Relaxed surfaces of NiFe2O4 (P4122)

Miller indices refer to the conventional cell with roughly a = 5.8 Å, c = 8.3 Å. A slab's termination, or an adsorbate's site, needn't be the most stable one. Unless it was free, the lattice is the bulk crystal's, which may come from another functional.

A (110) slab (24 Fe, 12 Ni and 48 O atoms, net moment 24 μB), relaxed in r2SCAN+rVV10:
84
Lattice="8.2777 0 0 0 8.2876 0 0 0 26.5431" pbc="T T F"
O 7.379 1.92 7.951
O 0.944 4.014 8.019
O 7.118 6.179 8.025
O 3.214 6.309 8.033
Fe 7.722 7.899 8.038
O 5.157 8.144 8.007
O 1.197 0.07 8.057
Ni 1.088 2.097 8.148
Ni 7.316 4.05 8.136
O 3.051 1.849 8.186
O 5.367 4.266 8.183
Fe 5.119 6.126 8.182
Fe 3.191 8.248 8.205
Fe 2.039 5.147 8.948
Fe 6.013 1.22 8.969
O 7.281 8.236 10.021
Fe 3.051 2.129 10.112
O 3.135 4.11 10.128
Fe 5.175 4.126 10.139
O 7.195 4.135 10.14
Ni 7.24 6.142 10.145
O 5.206 6.153 10.147
O 3.118 0.023 10.161
O 1.083 1.992 10.153
O 5.07 2.157 10.229
O 0.997 6.229 10.15
Ni 1.101 8.266 10.174
Fe 0.002 3.077 11.205
Fe 4.16 7.231 11.26
O 3.134 2.103 12.144
Fe 1.064 6.171 12.135
Fe 7.224 8.285 12.131
Ni 5.167 2.074 12.226
Ni 3.091 4.13 12.187
O 5.127 4.114 12.155
O 7.306 6.274 12.166
O 0.968 8.199 12.183
O 5.272 0.034 12.256
O 7.218 1.971 12.273
O 1.049 4.184 12.295
O 3.027 6.16 12.256
Fe 2.081 1.03 13.238
Fe 6.201 5.173 13.246
O 7.233 0.04 14.19
O 5.256 2.016 14.229
O 3.01 4.178 14.228
O 1.064 6.115 14.212
Fe 7.218 2.027 14.35
O 0.977 2.13 14.319
O 7.314 4.055 14.301
Ni 3.115 6.218 14.258
O 5.148 6.247 14.341
O 3.155 8.257 14.329
Ni 5.192 8.274 14.297
Fe 1.059 4.141 14.353
Fe 4.122 3.087 15.224
Fe 0.002 7.221 15.28
Ni 1.042 1.998 16.339
O 3.076 2.009 16.338
O 7.286 2.085 16.334
Ni 7.181 4.122 16.31
O 5.164 4.167 16.323
O 7.199 6.135 16.331
O 3.212 6.3 16.255
O 1.087 8.279 16.344
Fe 3.107 8.27 16.346
Fe 5.231 6.272 16.372
O 5.147 8.254 16.356
O 1.001 4.093 16.463
Fe 6.243 1.003 17.537
Fe 2.269 5.364 17.515
O 2.915 0.122 18.301
Fe 3.163 1.982 18.302
Fe 5.091 4.104 18.279
O 5.231 5.993 18.299
Ni 7.194 6.241 18.337
Ni 0.966 8.193 18.349
Fe 0.56 3.755 18.446
O 7.085 4.214 18.427
O 1.164 2.035 18.46
O 5.068 2.166 18.452
O 3.125 4.001 18.477
O 0.903 6.064 18.534
O 7.338 8.157 18.466

A (210) slab (32 Fe, 16 Ni and 64 O atoms, net moment 32 μB), relaxed in r2SCAN+rVV10:
112
Lattice="8.2876 0 0 0 13.0882 0 0 0 24.7045" pbc="T T F"
O 4.204 3.54 7.12
O 4.273 9.697 7.097
Ni 2.479 9.887 7.417
O 5.838 6.227 7.617
O 2.213 11.704 7.657
Fe 4.207 5.229 7.83
O 2.271 5.413 7.839
Fe 5.201 8.262 7.846
Ni 4.215 11.704 7.781
O 6.112 11.918 7.847
Fe 3.486 2.274 8.094
O 4.262 0.623 8.401
O 8.237 0.779 8.419
Fe 6.328 0.536 8.525
O 0.071 7.291 8.454
O 3.845 7.31 8.632
Fe 1.925 7.061 8.652
Fe 7.158 5.984 8.94
Fe 1.058 12.43 8.908
O 1.939 9.093 9.026
O 6.283 2.494 9.065
O 1.94 2.643 9.088
O 6.279 9.115 9.13
Ni 8.264 9.108 9.148
Fe 8.203 2.584 9.174
O 8.217 4.494 9.588
Ni 2.021 4.589 9.677
O 4.14 4.627 9.722
Ni 6.223 11.101 9.677
O 8.272 11.061 9.69
O 4.16 11.154 9.73
O 2.115 0.055 10.347
Fe 4.101 13.02 10.348
Fe 5.241 3.275 10.398
Fe 3.091 9.765 10.384
O 6.148 13.056 10.395
O 2.06 6.469 10.482
Ni 4.111 6.535 10.454
O 6.174 6.573 10.472
O 4.073 1.902 10.993
O 0.031 2.004 11.039
Fe 2.077 1.966 11.047
Fe 6.185 8.454 11.011
O 8.221 8.567 11.074
O 4.187 8.455 11.154
O 1.994 3.862 11.589
O 6.278 10.405 11.6
Fe 8.279 10.53 11.603
Ni 8.266 3.943 11.683
O 2.001 10.47 11.735
Fe 7.215 0.653 11.772
O 6.253 3.943 11.812
Fe 0.992 7.199 11.804
O 0.043 12.37 12.327
Ni 2.062 12.433 12.305
O 4.077 12.513 12.259
O 8.221 5.81 12.446
Ni 6.206 5.89 12.399
O 4.187 5.954 12.377
O 2.109 1.292 12.892
Fe 3.071 4.582 12.932
Fe 5.136 11.124 12.9
Ni 4.122 1.293 13.022
O 6.145 7.853 12.97
O 6.138 1.373 13.115
Fe 4.136 7.793 13.102
O 2.135 7.919 13.105
O 4.077 9.756 13.631
O 0.043 9.868 13.551
O 4.174 3.231 13.665
Fe 6.221 3.269 13.657
O 8.216 3.333 13.712
Fe 2.041 9.869 13.694
O 2.03 11.75 14.232
O 6.204 11.855 14.222
Fe 1.098 1.96 14.306
O 2.004 5.268 14.309
Fe 7.235 8.558 14.321
Ni 8.255 11.789 14.25
O 6.259 5.18 14.358
Fe 8.244 5.303 14.357
Ni 6.165 0.647 15.028
O 8.284 0.608 14.983
O 0.016 7.17 14.975
Ni 2.079 7.223 15.028
O 4.128 7.262 15.015
O 4.073 0.741 15.117
Fe 4.059 2.651 15.531
O 6.084 2.593 15.616
O 2.139 2.742 15.639
O 2.135 9.208 15.574
Ni 4.12 9.216 15.556
O 6.083 9.23 15.679
Fe 5.202 5.893 15.796
Fe 3.014 12.34 15.765
O 7.989 11.013 16.073
Fe 6.069 11.262 16.052
Fe 2.185 4.699 16.18
O 4.093 4.457 16.285
O 0.119 4.612 16.304
O 4.215 11.032 16.251
Fe 7.63 2.961 16.611
Fe 0.063 0.007 16.874
O 1.968 6.406 16.858
Ni 0.072 6.62 16.924
Fe 1.058 10.061 16.858
O 6.415 12.911 16.865
O 6.357 6.619 17.047
O 1.694 12.097 17.087
Ni 6.623 8.436 17.288
O 0.06 1.695 17.585
O 0.129 8.626 17.607

A (211) slab (40 Fe, 20 Ni and 80 O atoms, net moment 39.1 μB), relaxed in r2SCAN+rVV10 with the first 50 atoms held:
140
Lattice="10.1461 0 0 -3.3928 11.2113 0 0 0 26.5834" pbc="T T F"
Fe 8.457 0.246 11.126
Fe 6.766 5.863 11.13
O 5.885 2.565 11.361
O 4.988 5.325 11.422
O 4.188 8.118 11.377
O 0.781 2.587 11.481
O -0.014 5.273 11.466
O -0.865 8.216 11.483
O -1.677 10.897 11.507
O 3.309 10.929 11.475
Fe -0.004 9.91 12.025
Ni 1.692 4.327 12.062
O 3.399 3.365 12.634
O 2.573 6.071 12.63
O 4.269 0.426 12.67
O 9.373 0.524 12.745
O 8.543 3.303 12.66
O 1.669 9 12.668
O 6.829 8.957 12.683
O 7.626 6.121 12.766
Fe 6.765 2.798 13.006
Fe 5.074 8.406 12.994
Ni -0.846 5.091 13.313
Ni 4.23 5.094 13.311
Ni -1.692 7.896 13.314
Fe -2.567 10.666 13.332
Fe 2.559 10.73 13.293
Fe 0.004 2.313 13.351
Fe 3.389 1.786 13.626
Fe 1.688 7.38 13.622
O 1.612 1.247 13.918
O 0.812 4.04 13.873
O -0.884 9.699 13.857
O 6.755 1.196 13.962
O 5.904 4.138 13.979
O 5.092 6.819 14.003
O -0.068 6.852 13.971
O 4.157 9.721 13.977
Fe 6.765 5.832 14.521
Ni 8.462 0.249 14.558
O 9.343 1.993 15.127
O 6.775 10.499 15.13
O 3.452 4.879 15.179
O 8.439 4.922 15.164
O 7.646 7.56 15.166
O 2.604 7.657 15.241
O 1.773 10.437 15.156
O 4.25 2.043 15.262
Fe 1.697 4.328 15.49
Fe -0.005 9.932 15.502
Ni 1.903 1.374 7.438
O 3.451 0.39 7.628
O 2.663 3.029 7.632
O 8.565 0.227 7.749
O 1.92 5.94 7.679
O 1.094 8.796 7.67
O 6.874 5.937 7.75
O 6.136 8.668 7.806
O 7.78 3.125 7.856
Fe 5.201 5.435 8.203
Fe 3.483 10.926 8.21
Fe 2.279 7.595 8.29
Ni 4.214 2.04 8.364
Ni 9.257 2.003 8.364
Ni 8.445 4.876 8.386
Fe 7.605 7.588 8.432
Fe 6.617 10.36 8.414
Fe 1.757 4.379 8.537
Fe 0.071 9.979 8.542
O 0.752 0.927 8.837
O -1.747 9.416 8.829
O -0.031 3.805 8.927
O -0.98 6.641 8.894
O 5.893 1.087 8.951
O 5.095 3.752 8.968
O 4.152 6.714 8.975
O 3.398 9.269 8.955
Fe 6.806 2.793 9.435
Ni 5.076 8.386 9.557
O 3.436 1.822 10.2
O 8.462 1.858 10.194
O 7.65 4.51 10.203
O 2.623 4.603 10.247
O 1.736 7.379 10.191
O 6.766 7.461 10.194
O 5.953 10.124 10.199
O 0.856 10.21 10.275
Fe 1.677 1.264 10.497
Fe -0.049 6.864 10.474
Ni 5.069 0.768 10.823
Fe -0.786 3.613 10.764
Fe 3.362 6.392 10.834
Ni -2.509 9.173 10.803
Ni 2.522 9.156 10.805
Fe 4.214 3.535 10.854
Ni 0.839 1.008 15.816
Ni 5.926 1.026 15.815
Ni 5.089 3.808 15.812
Fe -0.853 6.642 15.786
Fe 4.21 6.583 15.801
Fe 3.385 9.463 15.832
Fe 6.781 8.925 16.103
Fe 8.492 3.311 16.156
O 2.514 0.056 16.445
O 1.715 2.735 16.437
O 6.724 2.782 16.435
O 5.875 5.631 16.352
O 0.792 5.652 16.432
O -0.025 8.323 16.432
O 4.999 8.381 16.43
O 4.183 11.161 16.376
Fe 3.411 1.751 17.101
Ni 1.676 7.369 17.075
O 5.059 0.86 17.697
O 4.277 3.447 17.675
O -0.702 3.611 17.728
O -1.625 6.335 17.717
O 3.401 6.432 17.667
O 2.586 9.092 17.666
O 0.037 0.794 17.77
O -2.441 9.194 17.756
Fe 8.382 0.266 18.069
Fe 6.721 5.795 18.057
Fe 0.851 2.545 18.184
Fe 0.07 5.355 18.244
Fe 6.18 2.612 18.306
Ni 4.229 8.141 18.272
Ni -0.772 8.151 18.279
Ni -1.628 10.979 18.266
Fe 3.268 4.761 18.436
Fe 1.515 10.391 18.434
O 2.376 1.542 18.754
O 0.686 7.022 18.81
O 1.58 4.276 18.886
O 6.512 4.265 18.944
O -0.13 9.889 18.922
O 7.391 1.455 18.956
O 5.827 7.149 19.012
O 4.994 9.847 19.025
Fe 6.499 8.835 19.123

A (110) slab (24 Fe, 12 Ni and 48 O atoms, net moment 24 μB), relaxed in r2SCAN+rVV10:
84
Lattice="8.2777 0 0 0 8.2876 0 0 0 26.5566" pbc="T T F"
O 7.415 0.198 7.989
Fe 1.41 0.442 7.97
O 1.112 6.231 8.035
Ni 5.256 0.058 8.142
O 5.299 2.007 8.062
O 0.963 2.199 8.069
O 2.968 4.223 8.084
O 3.16 8.222 8.133
O 7.464 4.03 8.153
Fe 1.079 4.282 8.244
Ni 3.128 6.188 8.19
O 5.075 6.424 8.165
Fe 7.16 2.166 8.252
Fe 4.124 3.104 8.998
Fe 8.092 7.097 9.064
O 1.11 0.044 10.01
Fe 5.195 6.137 10.011
Fe 3.188 0.006 10.193
O 3.088 2.011 10.198
Ni 1.049 2.126 10.18
O 7.309 2.116 10.19
O 1.003 4.146 10.192
Ni 7.23 4.134 10.184
O 5.16 4.165 10.199
O 3.156 6.302 10.198
O 5.16 8.247 10.163
O 7.137 6.134 10.281
Fe 6.232 1.035 11.252
Fe 2.076 5.211 11.266
Ni 1.033 0.007 12.192
O 3.08 0.07 12.175
O 1.108 2.032 12.193
Fe 5.204 4.167 12.246
O 7.17 4.17 12.234
O 5.182 6.143 12.185
Fe 3.087 2.106 12.252
O 5.107 2.143 12.26
O 3.158 4.09 12.303
Ni 7.222 6.214 12.271
O 0.984 6.279 12.318
O 7.307 8.243 12.312
Fe 0 3.093 13.276
Fe 4.139 7.237 13.281
O 3.155 2.135 14.238
O 5.109 4.099 14.244
O 5.247 0.026 14.323
Fe 7.213 0.024 14.311
Ni 5.194 2.07 14.286
Fe 1.052 6.249 14.304
O 7.31 6.286 14.297
O 0.981 8.234 14.254
O 7.235 1.999 14.371
O 1.059 4.214 14.381
Ni 3.106 4.15 14.365
O 3.031 6.176 14.364
Fe 2.063 1.067 15.29
Fe 6.184 5.179 15.304
O 5.279 1.99 16.276
O 3.136 0.002 16.365
O 7.256 0.021 16.358
O 0.983 2.158 16.359
O 7.256 4.104 16.394
Fe 0.951 4.15 16.364
O 1.051 6.154 16.359
Ni 3.09 6.27 16.377
O 5.107 6.26 16.367
Ni 5.187 8.277 16.372
Fe 7.221 1.993 16.546
O 3.028 4.188 16.547
Fe 4.325 2.954 17.492
Fe 0.015 7.247 17.558
Fe 3.06 0.138 18.313
Fe 5.257 6.31 18.304
Ni 1.011 2.045 18.367
O 7.342 2.281 18.392
O 0.978 4.078 18.424
Ni 7.161 4.202 18.414
O 4.952 8.174 18.404
O 1.17 0.079 18.472
O 3.027 2.088 18.521
O 7.118 6.151 18.495
O 3.176 6.343 18.488
O 5.001 4.342 18.568
Fe 2.729 4.586 18.587

A (210) slab (32 Fe, 16 Ni and 64 O atoms, net moment 28 μB), relaxed in r2SCAN+rVV10:
112
Lattice="8.2876 0 0 0 13.0882 0 0 0 24.7101" pbc="T T F"
O 8.274 11.628 6.742
O 0.016 6.262 7.055
Fe 1.345 12.583 7.353
O 2.008 1.215 7.615
O 6.524 8.789 7.666
Fe 7.16 10.686 7.805
Ni 0.097 1.444 7.912
O 6.473 1.463 7.862
Fe 8.208 7.866 7.879
O 1.902 8.119 7.995
Fe 0.653 5.024 8.13
O 4.192 3.381 8.436
O 8.23 3.367 8.449
O 3.948 9.926 8.445
Ni 6.173 3.287 8.515
Ni 2.102 9.839 8.596
O 0.269 9.777 8.696
Fe 3.113 1.963 8.931
O 2.092 11.72 8.945
Fe 5.174 8.637 9
O 6.153 11.721 9.032
O 6.144 5.204 9.08
O 2.229 5.349 9.07
Ni 4.129 11.715 9.113
Fe 4.256 5.112 9.186
Fe 6.221 0.584 9.489
O 4.183 7.133 9.624
O 4.211 0.572 9.657
O 0.039 7.185 9.738
Fe 2.203 7.261 9.718
O 8.266 0.673 9.752
Fe 0.01 2.65 10.342
O 2.02 2.605 10.37
O 6.306 2.555 10.377
Fe 1.038 12.368 10.428
Fe 7.191 5.867 10.461
Ni 0.028 9.11 10.509
O 2.08 9.115 10.484
O 6.244 9.157 10.499
O 0.053 4.507 11.047
Ni 2.098 4.578 10.999
Ni 6.227 11.105 11.033
O 4.176 11.191 11.04
O 4.137 4.637 11.055
O 8.266 11.041 11.165
O 6.159 13.064 11.541
O 2.152 6.531 11.588
Fe 4.183 13.079 11.633
O 2.158 0.031 11.72
Fe 5.239 3.278 11.732
Ni 4.169 6.561 11.694
O 6.174 6.601 11.828
Fe 3.135 9.846 11.818
O 4.08 1.909 12.279
O 0.086 2.008 12.269
Fe 2.078 1.971 12.341
O 4.23 8.462 12.442
Fe 6.222 8.499 12.369
O 8.224 8.561 12.431
Fe 7.279 0.624 12.892
O 2.03 3.87 12.882
Ni 0.025 3.909 13.016
Fe 1.095 7.193 12.979
O 6.302 10.44 12.99
O 6.296 3.939 13.123
Fe 0.039 10.48 13.077
O 2.015 10.495 13.17
O 4.123 12.518 13.546
O 8.281 5.834 13.656
Ni 6.242 5.892 13.711
O 4.197 5.963 13.663
O 0.032 12.367 13.67
Ni 2.084 12.454 13.677
O 2.1 1.313 14.211
Ni 4.171 1.361 14.201
O 6.223 1.355 14.226
Fe 3.047 4.604 14.249
O 2.162 7.916 14.333
O 6.163 7.866 14.34
Fe 5.182 11.191 14.282
Fe 4.154 7.82 14.368
Fe 6.346 3.209 14.993
O 4.183 3.286 14.972
O 4.122 9.798 14.958
O 0.04 3.337 15.086
O 0.067 9.899 15.053
Fe 2.077 9.886 15.221
Fe 0.112 5.359 15.525
O 6.372 5.122 15.641
O 2 5.267 15.63
Ni 8.273 11.844 15.597
Fe 1.03 1.833 15.71
O 2.009 11.838 15.678
Fe 7.257 8.507 15.779
O 6.236 11.838 15.765
O 4.413 0.693 16.014
Ni 6.246 0.632 16.114
Ni 2.029 7.184 16.195
O 8.091 0.545 16.265
O 0.048 7.09 16.274
O 4.086 7.104 16.262
Fe 4.797 5.447 16.58
O 6.045 2.351 16.715
Fe 4.064 2.605 16.831
O 2.329 9.007 16.849
Ni 4.241 9.026 16.798
Fe 3.016 12.873 16.905
O 2.38 1.682 17.045
O 6.151 9.255 17.095
Fe 5.489 10.976 17.357
O 4.16 4.208 17.655
O 4.13 11.93 17.968

A (110) slab (40 Fe, 20 Ni and 80 O atoms, net moment 40 μB), relaxed in r2SCAN+rVV10 with the first 54 atoms held:
140
Lattice="8.2777 0 0 0 8.2876 0 0 0 34.8343" pbc="T T F"
Fe 7.211 0 14.281
O 3.142 2.105 14.251
Ni 5.175 2.072 14.311
Ni 3.102 4.144 14.311
O 5.136 4.111 14.251
Fe 1.067 6.216 14.281
O 7.303 6.279 14.292
O 0.975 8.224 14.292
O 5.236 0.033 14.351
O 7.222 2.008 14.373
O 1.056 4.207 14.373
O 3.042 6.183 14.351
Fe 2.076 1.036 15.348
Fe 6.202 5.18 15.348
O 7.222 0.063 16.323
O 5.236 2.039 16.345
O 3.042 4.177 16.345
O 1.056 6.152 16.323
Ni 5.175 0 16.384
O 0.975 2.135 16.404
Fe 7.211 2.072 16.415
Fe 1.067 4.144 16.415
O 7.303 4.08 16.404
Ni 3.102 6.216 16.384
O 5.136 6.248 16.445
O 3.142 8.255 16.445
Fe 4.139 3.108 17.41
Fe 0 7.252 17.424
Fe 3.072 0 18.419
O 7.281 2.105 18.39
O 0.997 4.111 18.39
Fe 5.206 6.216 18.419
O 3.164 6.279 18.431
O 5.114 8.224 18.431
O 1.097 0.033 18.49
O 3.083 2.008 18.511
Ni 1.036 2.072 18.45
Ni 7.241 4.144 18.45
O 5.195 4.207 18.511
O 7.181 6.183 18.49
Fe 6.215 1.036 19.487
Fe 2.063 5.18 19.487
Ni 1.036 0 20.523
O 3.083 0.063 20.462
O 1.097 2.039 20.483
O 5.114 2.135 20.543
O 3.164 4.08 20.543
O 7.181 4.177 20.483
O 5.195 6.152 20.462
Ni 7.241 6.216 20.523
Fe 3.072 2.072 20.554
Fe 5.206 4.144 20.554
O 0.997 6.248 20.583
O 7.281 8.255 20.583
O 7.393 0.196 7.993
Fe 1.425 0.445 7.976
O 1.114 6.225 8.033
Ni 5.261 0.055 8.144
O 5.3 2.007 8.066
O 0.952 2.195 8.065
O 7.464 4.027 8.146
O 2.968 4.218 8.085
O 3.171 8.215 8.13
Fe 7.16 2.165 8.249
Fe 1.078 4.28 8.238
Ni 3.132 6.184 8.185
O 5.077 6.419 8.164
Fe 4.125 3.103 9.004
Fe 8.096 7.103 9.057
O 1.114 0.045 10.008
Fe 5.199 6.133 10.011
Fe 3.19 0.005 10.193
O 3.088 2.005 10.199
Ni 1.048 2.124 10.183
O 7.309 2.117 10.189
O 1.002 4.143 10.186
Ni 7.231 4.134 10.177
O 5.166 4.163 10.201
O 3.159 6.301 10.192
O 5.161 8.247 10.165
O 7.142 6.136 10.274
Fe 6.227 1.043 11.249
Fe 2.077 5.21 11.253
Ni 1.037 0.009 12.21
O 3.079 0.065 12.175
O 1.107 2.029 12.197
O 7.175 4.169 12.222
O 5.185 6.145 12.184
Fe 3.087 2.097 12.265
O 5.107 2.139 12.276
O 3.164 4.083 12.277
Fe 5.209 4.169 12.259
Ni 7.222 6.21 12.264
O 0.984 6.282 12.308
O 7.305 8.249 12.308
Fe 0.004 3.102 13.272
Fe 4.146 7.243 13.283
Fe 8.271 3.099 21.552
Fe 4.135 7.245 21.562
O 3.155 2.138 22.526
O 5.112 4.105 22.527
O 5.242 0.026 22.612
Fe 7.207 0.025 22.576
Ni 5.195 2.066 22.57
Ni 3.101 4.152 22.625
Fe 1.052 6.241 22.57
O 3.032 6.173 22.637
O 7.31 6.283 22.559
O 0.975 8.227 22.557
O 7.231 2.001 22.651
O 1.06 4.209 22.659
Fe 2.062 1.067 23.581
Fe 6.19 5.187 23.586
O 7.251 0.019 24.633
O 5.275 1.992 24.56
O 0.98 2.157 24.642
Fe 0.949 4.149 24.641
O 1.051 6.149 24.636
O 5.107 6.261 24.645
O 3.137 8.286 24.648
O 7.255 4.104 24.669
Ni 3.09 6.267 24.651
Ni 5.185 8.278 24.658
Fe 7.218 1.989 24.824
O 3.025 4.189 24.826
Fe 4.321 2.959 25.778
Fe 0.014 7.247 25.83
Fe 3.061 0.136 26.597
Ni 1.007 2.04 26.649
Fe 5.257 6.308 26.585
O 1.171 0.075 26.75
O 7.339 2.276 26.67
O 0.968 4.071 26.704
Ni 7.156 4.199 26.691
O 4.953 8.171 26.688
O 3.025 2.081 26.802
O 5.024 4.34 26.841
O 7.116 6.151 26.768
O 3.187 6.338 26.769
Fe 2.714 4.588 26.859

A (110) slab (40 Fe, 20 Ni and 80 O atoms, net moment 40 μB), relaxed in r2SCAN+rVV10 with the first 54 atoms held:
140
Lattice="8.2777 0 0 0 8.2876 0 0 0 34.8208" pbc="T T F"
O 7.222 0.063 14.247
O 1.056 6.152 14.247
Ni 5.175 0 14.308
O 5.236 2.039 14.268
O 0.975 2.135 14.328
Fe 7.211 2.072 14.339
Fe 1.067 4.144 14.339
O 7.303 4.08 14.328
O 3.042 4.177 14.268
Ni 3.102 6.216 14.308
O 5.136 6.248 14.368
O 3.142 8.255 14.368
Fe 4.139 3.108 15.334
Fe 0 7.252 15.348
Fe 3.072 0 16.343
O 7.281 2.105 16.314
O 0.997 4.111 16.314
Fe 5.206 6.216 16.343
O 1.097 0.033 16.414
O 3.083 2.008 16.435
Ni 1.036 2.072 16.374
Ni 7.241 4.144 16.374
O 5.195 4.207 16.435
O 7.181 6.183 16.414
O 3.164 6.279 16.354
O 5.114 8.224 16.354
Fe 6.215 1.036 17.41
Fe 2.063 5.18 17.41
Ni 1.036 0 18.447
O 3.083 0.063 18.386
O 1.097 2.039 18.407
O 7.181 4.177 18.407
O 5.195 6.152 18.386
Ni 7.241 6.216 18.447
Fe 3.072 2.072 18.478
O 5.114 2.135 18.466
O 3.164 4.08 18.466
Fe 5.206 4.144 18.478
O 0.997 6.248 18.507
O 7.281 8.255 18.507
Fe 0 3.108 19.473
Fe 4.139 7.252 19.487
Fe 7.211 0 20.482
O 3.142 2.105 20.452
Ni 5.175 2.072 20.513
Ni 3.102 4.144 20.513
O 5.136 4.111 20.452
Fe 1.067 6.216 20.482
O 7.303 6.279 20.493
O 0.975 8.224 20.493
O 5.236 0.033 20.552
O 7.222 2.008 20.574
O 1.056 4.207 20.574
O 3.042 6.183 20.552
O 7.378 1.995 7.997
O 5.148 8.162 8.037
O 1.191 0.109 8.079
O 0.94 4.036 8.057
O 7.101 6.177 8.056
O 3.203 6.335 8.066
Fe 7.735 7.881 8.08
O 3.036 1.874 8.212
Ni 1.08 2.12 8.175
Ni 7.305 4.072 8.164
O 5.35 4.287 8.207
Fe 5.107 6.146 8.211
Fe 3.191 8.274 8.231
Fe 6.038 1.225 8.996
Fe 2.036 5.166 8.987
Fe 3.054 2.146 10.141
O 7.283 8.25 10.054
Ni 1.098 0.002 10.204
O 3.114 0.042 10.188
O 1.084 2.011 10.181
O 5.073 2.167 10.248
O 3.134 4.127 10.162
Fe 5.173 4.137 10.159
O 7.189 4.157 10.17
O 5.2 6.169 10.176
Ni 7.234 6.16 10.183
O 0.992 6.255 10.182
Fe 0.001 3.097 11.223
Fe 4.153 7.246 11.286
Fe 7.222 0.007 12.181
O 3.133 2.115 12.17
Ni 3.1 4.144 12.226
O 5.128 4.126 12.176
Fe 1.066 6.197 12.175
O 7.302 6.292 12.201
O 0.964 8.22 12.212
O 5.267 0.05 12.283
O 7.212 1.988 12.293
Ni 5.159 2.091 12.255
O 1.053 4.21 12.302
O 3.028 6.177 12.295
Fe 2.081 1.043 13.266
Fe 6.2 5.18 13.269
Fe 2.077 1.036 21.552
Fe 6.197 5.187 21.555
O 7.224 0.066 22.519
O 5.249 2.033 22.526
O 3.01 4.194 22.538
O 1.065 6.132 22.528
Ni 5.178 0 22.595
O 0.975 2.149 22.619
Fe 7.212 2.054 22.646
O 7.314 4.076 22.609
Fe 1.056 4.151 22.64
Ni 3.118 6.234 22.566
O 3.15 8.269 22.645
O 5.145 6.259 22.65
Fe 4.125 3.102 23.534
Fe -0.001 7.241 23.597
Ni 1.044 2.016 24.638
O 3.078 2.025 24.644
O 7.286 2.111 24.639
Ni 7.18 4.146 24.617
O 5.164 4.186 24.633
O 7.193 6.155 24.64
O 3.205 6.311 24.573
O 1.089 0.013 24.651
Fe 5.223 6.289 24.68
Fe 3.105 8.28 24.661
O 5.143 8.271 24.659
O 0.995 4.106 24.766
Fe 6.242 1.023 25.834
Fe 2.24 5.369 25.825
O 2.928 0.144 26.614
Fe 3.17 2.002 26.609
Fe 5.087 4.13 26.59
O 5.242 6.018 26.609
Ni 7.198 6.264 26.646
Fe 0.542 3.737 26.74
O 7.087 4.253 26.742
Ni 0.973 8.216 26.656
O 1.177 2.033 26.764
O 5.075 2.191 26.755
O 3.129 4.019 26.784
O 0.9 6.138 26.823
O 7.338 8.18 26.764
